Relaxed structures from a DFT study of the O vacancy at the I2 stacking fault on (0001) in ZnO (P63mc)

They can include metastable forms and reference structures, such as a clean host or a free molecule. Learned potentials proposed many of the starting structures, and made any amorphous part.

A guest at one site (O119Zn120), relaxed in r2SCAN:
239
Lattice="9.7068 -5.6042 0 0 11.2085 0 -1.6178 -0.934 26.0828" pbc="T T T"
Zn 8.094 -2.813 -0.001
Zn 3.224 0.003 -0.001
Zn 6.472 0.001 0
Zn 1.614 2.791 -0.002
Zn 8.098 2.812 -0.001
Zn 3.236 5.605 0
Zn 6.484 5.607 -0.001
Zn 1.61 8.416 -0.001
Zn 0.001 0 0.244
O 8.13 -2.85 1.976
O 4.854 -2.803 1.967
O 3.174 -0.012 1.976
O 6.472 0 1.977
O 1.577 2.754 1.976
O 4.853 2.802 1.967
O 8.11 2.862 1.976
O 0 5.605 1.967
O 3.236 5.604 1.977
O 6.533 5.593 1.976
O 1.597 8.466 1.976
Zn 1.437 -0.829 2.522
Zn 0 1.658 2.522
Zn 8.271 4.775 2.522
Zn 6.474 -3.738 2.592
Zn 8.097 -0.965 2.588
Zn 4.823 -0.925 2.588
Zn 3.234 1.867 2.592
Zn 6.495 1.89 2.588
Zn 1.61 4.639 2.588
Zn 4.885 4.679 2.588
Zn 0 7.475 2.592
Zn 3.213 7.495 2.588
O 1.594 -0.92 4.507
O 0 1.84 4.507
O 8.114 4.684 4.507
O 6.471 -3.736 4.565
O 4.848 -0.933 4.562
O 8.091 -0.94 4.562
O 3.237 1.868 4.565
O 6.476 1.872 4.562
O 1.617 4.664 4.562
O 4.859 4.671 4.562
O 0 7.471 4.565
O 3.232 7.476 4.562
Zn 4.854 -2.803 5.192
Zn 8.105 -2.814 5.17
Zn 0 0 5.219
Zn 3.218 -0.008 5.17
Zn 6.472 0 5.184
Zn 1.602 2.79 5.17
Zn 4.854 2.802 5.192
Zn 8.092 2.821 5.17
Zn 0 5.604 5.192
Zn 3.236 5.604 5.184
Zn 6.489 5.596 5.17
Zn 1.616 8.425 5.17
O 4.854 -2.803 7.169
O 8.095 -2.807 7.152
O 0 -0.001 7.18
O 3.229 -0.004 7.152
O 6.471 -0.001 7.164
O 1.612 2.797 7.152
O 4.853 2.801 7.169
O 8.09 2.809 7.152
O 0 5.604 7.169
O 3.236 5.604 7.164
O 6.478 5.6 7.152
O 1.617 8.413 7.152
Zn 6.475 -3.739 7.787
Zn 1.622 -0.937 7.807
Zn 4.85 -0.931 7.791
Zn 8.088 -0.939 7.791
Zn 0 1.872 7.807
Zn 3.232 1.865 7.788
Zn 6.476 1.869 7.791
Zn 1.619 4.665 7.791
Zn 4.857 4.673 7.791
Zn 8.085 4.667 7.807
Zn 0 7.476 7.787
Zn 3.231 7.473 7.791
O 6.473 -3.737 9.768
O 1.618 -0.935 9.781
O 4.852 -0.933 9.771
O 8.089 -0.936 9.771
O 0 1.868 9.781
O 3.235 1.867 9.769
O 6.474 1.868 9.771
O 1.619 4.668 9.771
O 4.855 4.671 9.771
O 8.089 4.67 9.781
O 0 7.473 9.768
O 3.234 7.472 9.771
Zn 4.854 -2.802 10.402
Zn 8.087 -2.802 10.411
Zn 0 0 10.415
Zn 3.237 0.002 10.411
Zn 6.471 0 10.405
Zn 1.621 2.802 10.411
Zn 4.854 2.802 10.402
Zn 8.09 2.799 10.411
Zn 0 5.604 10.403
Zn 3.236 5.604 10.405
Zn 6.47 5.606 10.411
Zn 1.617 8.403 10.411
O 4.854 -2.801 12.388
O 8.088 -2.801 12.394
O 0 0 12.397
O 3.236 0.001 12.394
O 6.471 0 12.39
O 1.619 2.802 12.394
O 4.854 2.802 12.388
O 8.09 2.801 12.394
O 0.001 5.604 12.388
O 3.236 5.604 12.39
O 6.471 5.605 12.393
O 1.618 8.405 12.394
Zn 8.089 -4.669 13.03
Zn 3.237 -1.868 13.028
Zn 6.47 -1.867 13.028
Zn 1.619 0.935 13.03
Zn 4.855 0.935 13.028
Zn 8.09 0.932 13.027
Zn 0 3.737 13.028
Zn 3.237 3.737 13.028
Zn 6.471 3.736 13.026
Zn 1.618 6.536 13.028
Zn 4.852 6.54 13.027
Zn 0.001 9.34 13.03
O 8.089 -4.669 15.013
O 3.237 -1.868 15.012
O 6.471 -1.866 15.012
O 1.619 0.935 15.014
O 4.854 0.935 15.012
O 8.09 0.933 15.011
O 0 3.738 15.012
O 3.236 3.737 15.012
O 6.471 3.737 15.01
O 1.619 6.538 15.012
O 4.853 6.54 15.011
O 0.001 9.34 15.013
Zn 6.47 -3.735 15.646
Zn 1.619 -0.933 15.646
Zn 4.853 -0.933 15.648
Zn 8.089 -0.934 15.648
Zn 0.001 1.869 15.646
Zn 3.237 1.869 15.649
Zn 6.472 1.868 15.645
Zn 1.619 4.67 15.648
Zn 4.854 4.672 15.645
Zn 8.089 4.671 15.644
Zn 0 7.472 15.646
Zn 3.236 7.473 15.648
O 6.47 -3.735 17.624
O 1.619 -0.932 17.625
O 4.854 -0.933 17.627
O 8.089 -0.933 17.628
O 0.002 1.869 17.625
O 3.236 1.869 17.629
O 6.473 1.868 17.624
O 1.618 4.671 17.627
O 4.854 4.673 17.624
O 8.089 4.671 17.622
O 0 7.472 17.624
O 3.236 7.473 17.628
Zn 8.089 -4.669 18.254
Zn 3.235 -1.866 18.26
Zn 6.471 -1.868 18.26
Zn 1.618 0.935 18.262
Zn 4.856 0.936 18.26
Zn 8.089 0.936 18.262
Zn 0.001 3.736 18.26
Zn 3.238 3.739 18.26
Zn 6.471 3.737 18.254
Zn 1.617 6.54 18.26
Zn 4.855 6.539 18.262
Zn 0.001 9.341 18.254
O 8.09 -4.669 20.231
O 3.234 -1.865 20.24
O 6.472 -1.87 20.239
O 1.616 0.934 20.242
O 4.857 0.937 20.239
O 8.09 0.938 20.242
O 0.001 3.734 20.24
O 3.239 3.74 20.239
O 6.472 3.738 20.231
O 1.616 6.541 20.239
O 4.856 6.539 20.242
O 0.001 9.342 20.231
Zn 6.477 -3.738 20.876
Zn 1.613 -0.935 20.876
Zn 4.854 -0.932 20.867
Zn 8.09 -0.932 20.867
Zn -0.004 1.866 20.876
Zn 3.236 1.87 20.867
Zn 6.473 1.876 20.877
Zn 1.619 4.672 20.867
Zn 4.86 4.669 20.877
Zn 8.09 4.672 20.863
Zn 0 7.48 20.876
Zn 3.237 7.474 20.867
O 4.854 -0.933 22.847
O 8.09 -0.932 22.846
O 3.235 1.869 22.846
O 1.618 4.671 22.847
O 8.09 4.671 22.835
O 3.237 7.473 22.846
O 6.483 -3.743 22.857
O 1.606 -0.939 22.856
O -0.011 1.862 22.857
O 6.473 1.883 22.857
O 4.866 4.665 22.857
O 0 7.487 22.857
Zn 8.09 -4.693 23.512
Zn 3.233 -1.866 23.475
Zn 6.472 -1.871 23.475
Zn 1.617 0.934 23.473
Zn 4.857 0.938 23.475
Zn 8.09 0.937 23.473
Zn 0 3.734 23.475
Zn 3.24 3.739 23.475
Zn 6.492 3.749 23.512
Zn 1.615 6.542 23.475
Zn 4.856 6.538 23.473
Zn -0.02 9.353 23.512
O 8.09 -4.724 25.494
O 3.227 -1.861 25.454
O 6.47 -1.879 25.454
O 1.622 0.937 25.451
O 4.864 0.939 25.454
O 8.09 0.931 25.451
O 0.002 3.726 25.454
O 3.245 3.744 25.454
O 6.519 3.764 25.494
O 1.608 6.543 25.454
O 4.851 6.541 25.451
O -0.047 9.368 25.493
Zn 3.233 -3.733 26.075
Zn 3.24 1.871 26.075
Zn -1.617 4.667 26.075

A guest at one site (O119Zn120), relaxed in r2SCAN:
239
Lattice="9.7068 -5.6042 0 0 11.2085 0 -1.6178 -0.934 26.0828" pbc="T T T"
O 3.235 0.028 1.9
O 1.642 2.788 1.9
O 4.829 2.788 1.9
O 4.852 -2.796 1.956
O 8.094 -2.803 1.956
O -0.001 0 1.958
O 6.472 0 1.958
O 8.083 2.801 1.956
O 0.004 5.6 1.956
O 3.235 5.605 1.958
O 6.467 5.6 1.956
O 1.619 8.412 1.956
Zn 6.471 -3.736 2.578
Zn 1.633 -0.922 2.563
Zn 4.838 -0.922 2.563
Zn 8.089 -0.934 2.585
Zn 0.018 1.876 2.563
Zn 3.235 1.868 2.612
Zn 6.453 1.876 2.563
Zn 1.62 4.651 2.563
Zn 4.851 4.651 2.563
Zn 8.089 4.67 2.585
Zn 0 7.473 2.578
Zn 3.235 7.472 2.585
O 1.624 -0.929 4.546
O 4.847 -0.929 4.546
O 0.007 1.871 4.546
O 6.464 1.871 4.546
O 1.619 4.663 4.546
O 4.853 4.663 4.545
O 6.471 -3.736 4.558
O 8.089 -0.934 4.563
O 3.236 1.868 4.573
O 8.089 4.671 4.563
O 0 7.473 4.558
O 3.236 7.472 4.563
Zn 4.855 -2.797 5.185
Zn 8.093 -2.805 5.185
Zn 0.004 0.002 5.181
Zn 3.236 -0.004 5.2
Zn 6.467 0.002 5.181
Zn 1.614 2.805 5.2
Zn 4.857 2.804 5.2
Zn 8.085 2.799 5.185
Zn 0.005 5.603 5.185
Zn 3.236 5.6 5.181
Zn 6.466 5.603 5.185
Zn 1.617 8.411 5.185
O 4.854 -2.8 7.165
O 8.09 -2.804 7.165
O 0.001 0.001 7.162
O 3.236 0 7.175
O 6.47 0.001 7.162
O 1.617 2.802 7.175
O 4.854 2.802 7.175
O 8.087 2.801 7.165
O 0.002 5.604 7.165
O 3.236 5.603 7.162
O 6.469 5.604 7.165
O 1.617 8.408 7.165
Zn 6.471 -3.736 7.797
Zn 1.615 -0.935 7.803
Zn 4.856 -0.935 7.803
Zn 8.089 -0.934 7.795
Zn -0.002 1.866 7.802
Zn 3.236 1.868 7.806
Zn 6.473 1.866 7.803
Zn 1.619 4.673 7.803
Zn 4.852 4.673 7.803
Zn 8.089 4.67 7.794
Zn 0 7.472 7.797
Zn 3.236 7.472 7.795
O 6.471 -3.737 9.777
O 1.617 -0.934 9.78
O 4.855 -0.935 9.781
O 8.089 -0.934 9.775
O -0.001 1.868 9.78
O 3.236 1.868 9.784
O 6.471 1.867 9.781
O 1.618 4.671 9.781
O 4.853 4.671 9.781
O 8.089 4.67 9.775
O 0 7.473 9.777
O 3.236 7.472 9.775
Zn 4.854 -2.804 10.413
Zn 8.088 -2.801 10.413
Zn -0.001 -0.001 10.414
Zn 3.236 -0.001 10.414
Zn 6.473 -0.001 10.416
Zn 1.617 2.803 10.414
Zn 4.854 2.803 10.416
Zn 8.09 2.803 10.413
Zn -0.001 5.605 10.413
Zn 3.235 5.606 10.416
Zn 6.472 5.604 10.413
Zn 1.618 8.405 10.413
O 4.854 -2.803 12.397
O 8.088 -2.802 12.397
O -0.001 -0.001 12.397
O 3.236 -0.001 12.398
O 6.472 -0.001 12.399
O 1.617 2.803 12.398
O 4.854 2.802 12.4
O 8.088 2.802 12.397
O -0.001 5.605 12.397
O 3.235 5.605 12.399
O 6.471 5.604 12.397
O 1.618 8.405 12.397
Zn 8.089 -4.67 13.033
Zn 3.236 -1.869 13.033
Zn 6.471 -1.869 13.036
Zn 1.618 0.934 13.031
Zn 4.854 0.933 13.033
Zn 8.089 0.935 13.035
Zn -0.001 3.737 13.033
Zn 3.235 3.737 13.033
Zn 6.472 3.736 13.036
Zn 1.617 6.538 13.036
Zn 4.854 6.538 13.035
Zn 0 9.34 13.033
O 8.088 -4.671 15.016
O 3.237 -1.869 15.016
O 6.471 -1.868 15.021
O 1.617 0.934 15.014
O 4.854 0.933 15.017
O 8.089 0.934 15.02
O 0 3.737 15.016
O 3.235 3.737 15.017
O 6.471 3.736 15.021
O 1.617 6.538 15.021
O 4.853 6.538 15.02
O -0.001 9.34 15.016
Zn 1.618 -0.935 15.648
Zn 0 1.868 15.648
Zn 3.235 1.868 15.648
Zn 6.472 -3.737 15.653
Zn 4.852 -0.934 15.655
Zn 8.09 -0.935 15.653
Zn 6.47 1.867 15.653
Zn 1.617 4.669 15.655
Zn 4.852 4.669 15.653
Zn 8.09 4.671 15.655
Zn -0.001 7.474 15.653
Zn 3.236 7.473 15.653
O 6.474 -3.738 17.633
O 1.617 -0.934 17.625
O 4.851 -0.933 17.635
O 8.091 -0.936 17.633
O -0.001 1.868 17.625
O 3.235 1.868 17.625
O 6.468 1.866 17.633
O 1.617 4.668 17.635
O 4.85 4.669 17.633
O 8.091 4.671 17.635
O -0.001 7.475 17.633
O 3.235 7.475 17.633
Zn 8.094 -4.668 18.27
Zn 3.23 -1.865 18.27
Zn 6.471 -1.868 18.26
Zn 1.617 0.934 18.256
Zn 4.847 0.936 18.27
Zn 8.089 0.934 18.261
Zn 0 3.73 18.27
Zn 3.235 3.73 18.27
Zn 6.471 3.736 18.26
Zn 1.617 6.538 18.26
Zn 4.853 6.538 18.261
Zn 0.005 9.344 18.27
O 8.101 -4.664 20.25
O 3.224 -1.86 20.25
O 6.47 -1.867 20.24
O 1.618 0.934 20.228
O 4.841 0.94 20.25
O 8.089 0.934 20.241
O 0.001 3.723 20.25
O 3.234 3.723 20.25
O 6.472 3.737 20.24
O 1.618 6.537 20.24
O 4.853 6.538 20.241
O 0.011 9.348 20.25
Zn 6.475 -3.737 20.868
Zn 1.618 -0.91 20.905
Zn 4.851 -0.933 20.867
Zn 8.092 -0.936 20.868
Zn 0.02 1.856 20.905
Zn 3.215 1.856 20.905
Zn 6.467 1.867 20.868
Zn 1.618 4.668 20.867
Zn 4.85 4.668 20.868
Zn 8.091 4.671 20.867
Zn 0 7.476 20.868
Zn 3.235 7.476 20.868
O 6.48 -3.743 22.848
O 4.856 -0.936 22.844
O 8.099 -0.938 22.848
O 6.462 1.861 22.848
O 1.617 4.674 22.844
O 4.843 4.666 22.848
O 8.085 4.669 22.844
O -0.002 7.484 22.848
O 3.237 7.484 22.848
O 1.617 -0.879 22.887
O 0.047 1.841 22.887
O 3.188 1.841 22.887
Zn 8.101 -4.672 23.475
Zn 3.231 -1.856 23.475
Zn 6.474 -1.87 23.468
Zn 4.841 0.932 23.475
Zn 8.089 0.934 23.476
Zn 0.008 3.727 23.475
Zn 3.227 3.727 23.475
Zn 6.467 3.734 23.468
Zn 1.617 6.542 23.468
Zn 4.853 6.538 23.476
Zn 0.004 9.352 23.475
Zn 1.617 0.934 23.72
O 6.47 -1.867 25.443
O 6.472 3.737 25.443
O 1.617 6.538 25.443
O 0.041 -1.82 25.453
O 3.194 -1.82 25.453
O -1.556 0.946 25.453
O 4.791 0.946 25.453
O 8.089 0.934 25.453
O 0.02 3.677 25.453
O 3.214 3.677 25.453
O 4.853 6.539 25.453
Zn 1.617 -0.724 25.998
Zn 0.181 1.763 25.998
Zn 3.054 1.764 25.998
Zn 3.227 -3.705 26.064
Zn 6.502 -3.745 26.064
Zn -1.616 -0.932 26.068
Zn 4.851 -0.932 26.068
Zn 6.44 1.86 26.064
Zn -1.595 4.648 26.064
Zn 4.83 4.648 26.064
Zn 1.617 4.668 26.068
Zn 0.007 7.504 26.064
